Relaxed structures: PtTe2 on WS2

In the stack, the two sheets are strained by up to about 3% to share a cell.

The stack (Pt12S38Te24W19), relaxed in r2SCAN+rVV10:
93
Lattice="13.7763 0 0 6.8882 11.9307 0 0 0 23.5352" pbc="T T F"
S 11.963 0.212 6.978
S 6.523 0.838 7
S 1.095 1.466 6.987
S 9.423 2.098 6.991
S 3.99 2.721 7.001
S 12.329 3.355 6.99
S 6.887 3.977 7.001
S 15.23 4.609 6.998
S 9.789 5.235 7
S 4.35 5.858 7.001
S 12.688 6.492 7.003
S 7.25 7.112 6.998
S 15.586 7.743 7
S 10.153 8.369 7.002
S 18.486 8.996 6.988
S 13.051 9.629 7.003
S 7.614 10.25 6.986
S 15.945 10.885 6.99
S 10.516 11.509 6.998
W 11.241 1.885 8.549
W 17.764 10.678 8.547
W 6.888 11.929 8.544
W 8.339 0.631 8.561
W 2.901 1.253 8.563
W 5.801 2.512 8.571
W 14.142 3.138 8.557
W 8.702 3.768 8.566
W 3.264 4.395 8.571
W 11.603 5.023 8.567
W 6.162 5.651 8.57
W 14.501 6.279 8.571
W 9.062 6.906 8.57
W 17.4 7.536 8.565
W 11.964 8.164 8.573
W 6.522 8.791 8.556
W 14.864 9.421 8.567
W 9.423 10.045 8.563
W 12.326 11.303 8.572
S 11.967 0.211 10.107
S 6.531 0.838 10.139
S 1.082 1.455 10.118
S 9.437 2.092 10.126
S 3.985 2.716 10.14
S 12.332 3.339 10.123
S 6.891 3.977 10.142
S 15.225 4.599 10.136
S 9.792 5.229 10.139
S 4.349 5.865 10.14
S 12.689 6.486 10.142
S 7.245 7.123 10.135
S 15.591 7.748 10.139
S 10.146 8.373 10.14
S 18.487 9.012 10.121
S 13.054 9.632 10.143
S 7.602 10.259 10.118
S 15.96 10.892 10.125
S 10.506 11.509 10.135
Te 4.907 0.171 13.73
Te 11.787 0.169 13.745
Te 1.464 2.167 13.737
Te 8.338 2.16 13.733
Te 4.904 4.147 13.727
Te 11.785 4.156 13.735
Te 8.347 6.135 13.73
Te 15.232 6.136 13.73
Te 4.903 8.113 13.736
Te 11.793 8.124 13.729
Te 8.357 10.11 13.738
Te 15.228 10.104 13.734
Pt 0.312 0.171 15.129
Pt 7.197 0.169 15.129
Pt 3.757 2.159 15.129
Pt 10.639 2.16 15.129
Pt 7.197 4.147 15.129
Pt 14.086 4.149 15.129
Pt 3.753 6.133 15.129
Pt 10.641 6.137 15.13
Pt 7.199 8.122 15.129
Pt 14.085 8.122 15.13
Pt 10.646 10.112 15.13
Pt 17.528 10.109 15.129
Te 2.609 0.17 16.526
Te 9.494 0.169 16.525
Te 6.052 2.158 16.526
Te 12.937 2.159 16.525
Te 2.605 4.145 16.526
Te 9.493 4.15 16.526
Te 6.049 6.135 16.526
Te 12.936 6.136 16.528
Te 9.495 8.126 16.527
Te 16.381 8.12 16.527
Te 6.051 10.112 16.524
Te 12.941 10.111 16.528
